Relaxed structures from a DFT study of N2 adsorbed on Ru(10-15)

They can include metastable forms and reference structures, such as a clean host or a free molecule. Learned potentials proposed many of the starting structures, and made any amorphous part.

A slab (N2Ru80), relaxed in rev-vdW-DF2 with the first 40 atoms held:
82
Lattice="12.5651 0 0 -1.1695 10.7792 0 0 0 22.5" pbc="T T F"
Ru 6.883 0.747 6
Ru 6.591 3.442 6
Ru 6.299 6.136 6
Ru 6.006 8.831 6
Ru 0.308 0.034 6.134
Ru 0.016 2.728 6.134
Ru -0.276 5.423 6.134
Ru -0.569 8.118 6.134
Ru 4.544 1.856 6.804
Ru 4.252 4.551 6.804
Ru 3.96 7.246 6.804
Ru 3.667 9.941 6.804
Ru 10.535 1.143 6.937
Ru 10.242 3.838 6.937
Ru 9.95 6.533 6.937
Ru 9.657 9.227 6.937
Ru 2.498 0.271 7.607
Ru 2.205 2.966 7.607
Ru 1.913 5.661 7.607
Ru 1.621 8.355 7.607
Ru 8.196 2.252 7.741
Ru 7.903 4.947 7.741
Ru 7.611 7.642 7.741
Ru 7.318 10.337 7.741
Ru 0.159 1.381 8.411
Ru -0.134 4.075 8.411
Ru -0.426 6.77 8.411
Ru -0.718 9.465 8.411
Ru 6.149 0.667 8.544
Ru 5.857 3.362 8.544
Ru 5.564 6.057 8.544
Ru 5.272 8.752 8.544
Ru 10.385 2.49 9.214
Ru 10.092 5.185 9.214
Ru 9.8 7.88 9.214
Ru 9.508 10.574 9.214
Ru 3.81 1.777 9.348
Ru 3.518 4.471 9.348
Ru 3.225 7.166 9.348
Ru 2.933 9.861 9.348
Ru 8.338 0.901 10.009
Ru 8.026 3.598 9.979
Ru 7.754 6.3 10.008
Ru 7.472 8.99 10.007
Ru 1.77 0.189 10.115
Ru 1.474 2.886 10.123
Ru 1.182 5.581 10.123
Ru 0.888 8.277 10.114
Ru 6.004 2.028 10.809
Ru 5.712 4.697 10.81
Ru 5.41 7.414 10.796
Ru 5.12 10.09 10.798
Ru 11.687 3.994 10.928
Ru 11.979 1.312 10.952
Ru 11.399 6.677 10.951
Ru 11.091 9.383 10.951
Ru 3.933 0.425 11.647
Ru 3.629 3.125 11.645
Ru 3.047 8.513 11.641
Ru 9.641 2.345 11.724
Ru 9.335 5.166 11.723
Ru 3.342 5.809 11.651
Ru 9.043 7.789 11.737
Ru 8.749 10.5 11.735
Ru 1.614 1.509 12.325
Ru 1.286 4.23 12.331
Ru 1.027 6.952 12.324
Ru 0.691 9.618 12.332
Ru 7.524 0.779 12.477
Ru 6.932 6.245 12.474
Ru 6.679 8.906 12.475
Ru 7.281 3.519 12.578
Ru 11.859 2.654 13.136
Ru 11.566 5.342 13.137
Ru 11.322 8.037 13.095
Ru 11.026 10.747 13.095
Ru 5.314 1.941 13.235
N 9.287 3.734 13.188
Ru 5.024 4.636 13.238
Ru 4.72 7.329 13.232
Ru 4.431 10.023 13.237
N 10.397 3.854 13.885

A slab (N2Ru80), relaxed in rev-vdW-DF2 with the first 40 atoms held:
82
Lattice="12.5651 0 0 -1.1695 10.7792 0 0 0 22.5" pbc="T T F"
Ru 6.883 0.747 6
Ru 6.591 3.442 6
Ru 6.299 6.136 6
Ru 6.006 8.831 6
Ru 0.308 0.034 6.134
Ru 0.016 2.728 6.134
Ru -0.276 5.423 6.134
Ru -0.569 8.118 6.134
Ru 4.544 1.856 6.804
Ru 4.252 4.551 6.804
Ru 3.96 7.246 6.804
Ru 3.667 9.941 6.804
Ru 10.535 1.143 6.937
Ru 10.242 3.838 6.937
Ru 9.95 6.533 6.937
Ru 9.657 9.227 6.937
Ru 2.498 0.271 7.607
Ru 2.205 2.966 7.607
Ru 1.913 5.661 7.607
Ru 1.621 8.355 7.607
Ru 8.196 2.252 7.741
Ru 7.903 4.947 7.741
Ru 7.611 7.642 7.741
Ru 7.318 10.337 7.741
Ru 0.159 1.381 8.411
Ru -0.134 4.075 8.411
Ru -0.426 6.77 8.411
Ru -0.718 9.465 8.411
Ru 6.149 0.667 8.544
Ru 5.857 3.362 8.544
Ru 5.564 6.057 8.544
Ru 5.272 8.752 8.544
Ru 10.385 2.49 9.214
Ru 10.092 5.185 9.214
Ru 9.8 7.88 9.214
Ru 9.508 10.574 9.214
Ru 3.81 1.777 9.348
Ru 3.518 4.471 9.348
Ru 3.225 7.166 9.348
Ru 2.933 9.861 9.348
Ru 8.348 0.906 10.009
Ru 8.054 3.599 10.006
Ru 7.761 6.297 10.006
Ru 7.471 8.99 10.009
Ru 1.77 0.192 10.111
Ru 1.475 2.888 10.118
Ru 1.18 5.58 10.114
Ru 0.891 8.273 10.118
Ru 6.003 2.017 10.796
Ru 5.71 4.709 10.795
Ru 5.418 7.405 10.795
Ru 5.125 10.1 10.795
Ru 11.967 1.293 10.941
Ru 11.684 3.994 10.931
Ru 11.392 6.69 10.931
Ru 11.089 9.388 10.941
Ru 3.93 0.426 11.644
Ru 3.632 3.121 11.647
Ru 3.342 5.815 11.648
Ru 3.047 8.511 11.646
Ru 9.631 2.414 11.731
Ru 9.333 5.103 11.73
Ru 9.048 7.792 11.731
Ru 8.749 10.492 11.746
Ru 1.582 1.531 12.321
Ru 1.297 4.222 12.323
Ru 1.004 6.932 12.323
Ru 0.704 9.62 12.32
Ru 7.551 0.819 12.47
Ru 7.258 3.517 12.469
Ru 6.966 6.209 12.469
Ru 6.672 8.906 12.469
Ru 11.895 2.64 13.079
Ru 11.589 5.347 13.144
Ru 11.309 8.058 13.08
Ru 11.013 10.738 13.086
Ru 5.322 1.942 13.23
Ru 5.03 4.636 13.23
Ru 4.736 7.331 13.229
Ru 4.445 10.025 13.23
N 11.442 5.328 15.104
N 11.323 5.311 16.219

A slab (N2Ru80), relaxed in rev-vdW-DF2 with the first 40 atoms held:
82
Lattice="12.5651 0 0 -1.1695 10.7792 0 0 0 22.5" pbc="T T F"
Ru 6.883 0.747 6
Ru 6.591 3.442 6
Ru 6.299 6.136 6
Ru 6.006 8.831 6
Ru 0.308 0.034 6.134
Ru 0.016 2.728 6.134
Ru -0.276 5.423 6.134
Ru -0.569 8.118 6.134
Ru 4.544 1.856 6.804
Ru 4.252 4.551 6.804
Ru 3.96 7.246 6.804
Ru 3.667 9.941 6.804
Ru 10.535 1.143 6.937
Ru 10.242 3.838 6.937
Ru 9.95 6.533 6.937
Ru 9.657 9.227 6.937
Ru 2.498 0.271 7.607
Ru 2.205 2.966 7.607
Ru 1.913 5.661 7.607
Ru 1.621 8.355 7.607
Ru 8.196 2.252 7.741
Ru 7.903 4.947 7.741
Ru 7.611 7.642 7.741
Ru 7.318 10.337 7.741
Ru 0.159 1.381 8.411
Ru -0.134 4.075 8.411
Ru -0.426 6.77 8.411
Ru -0.718 9.465 8.411
Ru 6.149 0.667 8.544
Ru 5.857 3.362 8.544
Ru 5.564 6.057 8.544
Ru 5.272 8.752 8.544
Ru 10.385 2.49 9.214
Ru 10.092 5.185 9.214
Ru 9.8 7.88 9.214
Ru 9.508 10.574 9.214
Ru 3.81 1.777 9.348
Ru 3.518 4.471 9.348
Ru 3.225 7.166 9.348
Ru 2.933 9.861 9.348
Ru 8.345 0.907 10.016
Ru 8.055 3.602 10.008
Ru 7.763 6.294 10.008
Ru 7.469 8.989 10.016
Ru 1.766 0.193 10.112
Ru 1.476 2.886 10.113
Ru 1.183 5.581 10.113
Ru 0.89 8.274 10.112
Ru 5.999 2.009 10.792
Ru 5.708 4.71 10.793
Ru 5.413 7.411 10.792
Ru 5.129 10.1 10.774
Ru 11.965 1.298 10.935
Ru 11.677 3.994 10.935
Ru 11.382 6.688 10.936
Ru 11.092 9.383 10.937
Ru 3.924 0.425 11.635
Ru 3.047 8.511 11.636
Ru 9.622 2.406 11.746
Ru 3.633 3.115 11.652
Ru 9.338 5.104 11.741
Ru 3.339 5.821 11.651
Ru 9.038 7.798 11.745
Ru 8.75 10.493 11.74
Ru 1.571 1.533 12.325
Ru 1.291 4.228 12.321
Ru 0.989 6.923 12.324
Ru 0.713 9.618 12.317
Ru 7.553 0.824 12.469
Ru 7.255 3.513 12.466
Ru 6.962 6.212 12.466
Ru 6.676 8.901 12.469
Ru 11.884 2.654 13.08
Ru 11.594 5.347 13.08
Ru 11.304 8.045 13.081
Ru 11.012 10.737 13.081
Ru 5.313 1.963 13.225
Ru 5.028 4.636 13.225
Ru 4.733 7.308 13.226
Ru 4.419 10.023 13.307
N 4.583 10.041 15.267
N 4.654 10.05 16.386

A slab (N2Ru80), relaxed in rev-vdW-DF2 with the first 40 atoms held:
82
Lattice="12.5651 0 0 -1.1695 10.7792 0 0 0 22.5" pbc="T T F"
Ru 6.883 0.747 6
Ru 6.591 3.442 6
Ru 6.299 6.136 6
Ru 6.006 8.831 6
Ru 0.308 0.034 6.134
Ru 0.016 2.728 6.134
Ru -0.276 5.423 6.134
Ru -0.569 8.118 6.134
Ru 4.544 1.856 6.804
Ru 4.252 4.551 6.804
Ru 3.96 7.246 6.804
Ru 3.667 9.941 6.804
Ru 10.535 1.143 6.937
Ru 10.242 3.838 6.937
Ru 9.95 6.533 6.937
Ru 9.657 9.227 6.937
Ru 2.498 0.271 7.607
Ru 2.205 2.966 7.607
Ru 1.913 5.661 7.607
Ru 1.621 8.355 7.607
Ru 8.196 2.252 7.741
Ru 7.903 4.947 7.741
Ru 7.611 7.642 7.741
Ru 7.318 10.337 7.741
Ru 0.159 1.381 8.411
Ru -0.134 4.075 8.411
Ru -0.426 6.77 8.411
Ru -0.718 9.465 8.411
Ru 6.149 0.667 8.544
Ru 5.857 3.362 8.544
Ru 5.564 6.057 8.544
Ru 5.272 8.752 8.544
Ru 10.385 2.49 9.214
Ru 10.092 5.185 9.214
Ru 9.8 7.88 9.214
Ru 9.508 10.574 9.214
Ru 3.81 1.777 9.348
Ru 3.518 4.471 9.348
Ru 3.225 7.166 9.348
Ru 2.933 9.861 9.348
Ru 8.347 0.904 10.008
Ru 8.057 3.599 10.007
Ru 7.763 6.298 10.009
Ru 7.473 8.99 10.01
Ru 1.767 0.194 10.114
Ru 1.473 2.887 10.12
Ru 1.181 5.581 10.118
Ru 0.889 8.277 10.115
Ru 6.003 2.014 10.796
Ru 5.71 4.708 10.795
Ru 5.419 7.405 10.793
Ru 5.128 10.1 10.794
Ru 11.972 1.294 10.937
Ru 11.393 6.692 10.926
Ru 11.091 9.378 10.937
Ru 11.682 4.005 10.962
Ru 3.927 0.425 11.645
Ru 3.634 3.117 11.647
Ru 3.346 5.814 11.644
Ru 3.045 8.509 11.647
Ru 9.631 2.398 11.718
Ru 9.331 5.103 11.724
Ru 9.047 7.791 11.741
Ru 8.751 10.495 11.743
Ru 1.565 1.535 12.325
Ru 1.32 4.231 12.326
Ru 1.015 6.932 12.319
Ru 0.704 9.621 12.319
Ru 7.55 0.818 12.47
Ru 7.256 3.514 12.47
Ru 6.964 6.208 12.469
Ru 6.673 8.903 12.469
Ru 11.908 2.615 13.115
Ru 11.587 5.396 13.141
Ru 11.304 8.042 13.085
Ru 11.002 10.704 13.087
Ru 5.323 1.939 13.229
Ru 5.03 4.635 13.229
Ru 4.735 7.33 13.23
Ru 4.442 10.022 13.229
N 11.512 4.226 14.724
N 11.519 3.19 15.246

A slab (N2Ru80), relaxed in rev-vdW-DF2 with the first 40 atoms held:
82
Lattice="12.5651 0 0 -1.1695 10.7792 0 0 0 22.5" pbc="T T F"
Ru 6.883 0.747 6
Ru 6.591 3.442 6
Ru 6.299 6.136 6
Ru 6.006 8.831 6
Ru 0.308 0.034 6.134
Ru 0.016 2.728 6.134
Ru -0.276 5.423 6.134
Ru -0.569 8.118 6.134
Ru 4.544 1.856 6.804
Ru 4.252 4.551 6.804
Ru 3.96 7.246 6.804
Ru 3.667 9.941 6.804
Ru 10.535 1.143 6.937
Ru 10.242 3.838 6.937
Ru 9.95 6.533 6.937
Ru 9.657 9.227 6.937
Ru 2.498 0.271 7.607
Ru 2.205 2.966 7.607
Ru 1.913 5.661 7.607
Ru 1.621 8.355 7.607
Ru 8.196 2.252 7.741
Ru 7.903 4.947 7.741
Ru 7.611 7.642 7.741
Ru 7.318 10.337 7.741
Ru 0.159 1.381 8.411
Ru -0.134 4.075 8.411
Ru -0.426 6.77 8.411
Ru -0.718 9.465 8.411
Ru 6.149 0.667 8.544
Ru 5.857 3.362 8.544
Ru 5.564 6.057 8.544
Ru 5.272 8.752 8.544
Ru 10.385 2.49 9.214
Ru 10.092 5.185 9.214
Ru 9.8 7.88 9.214
Ru 9.508 10.574 9.214
Ru 3.81 1.777 9.348
Ru 3.518 4.471 9.348
Ru 3.225 7.166 9.348
Ru 2.933 9.861 9.348
Ru 8.346 0.904 10.006
Ru 8.053 3.603 10.007
Ru 7.764 6.296 10.009
Ru 7.471 8.991 10.009
Ru 1.768 0.193 10.119
Ru 1.472 2.885 10.114
Ru 1.183 5.578 10.119
Ru 0.893 8.276 10.111
Ru 6.002 2.015 10.795
Ru 5.71 4.71 10.795
Ru 5.417 7.405 10.795
Ru 5.126 10.101 10.796
Ru 11.976 1.299 10.93
Ru 11.684 3.996 10.931
Ru 11.381 6.693 10.941
Ru 11.09 9.378 10.941
Ru 3.924 0.426 11.647
Ru 3.634 3.12 11.648
Ru 3.339 5.816 11.646
Ru 3.053 8.51 11.645
Ru 9.625 2.408 11.73
Ru 9.34 5.097 11.731
Ru 9.041 7.797 11.746
Ru 8.754 10.499 11.731
Ru 1.589 1.527 12.323
Ru 1.296 4.237 12.323
Ru 0.996 6.925 12.321
Ru 0.704 9.616 12.321
Ru 7.551 0.822 12.469
Ru 7.258 3.514 12.469
Ru 6.964 6.212 12.47
Ru 6.673 8.903 12.47
Ru 11.88 2.653 13.143
Ru 11.601 5.363 13.08
Ru 11.304 8.043 13.086
Ru 11.018 10.725 13.079
Ru 5.322 1.941 13.23
Ru 5.028 4.636 13.23
Ru 4.737 7.33 13.23
Ru 4.444 10.027 13.23
N 11.748 2.639 15.104
N 11.635 2.626 16.22
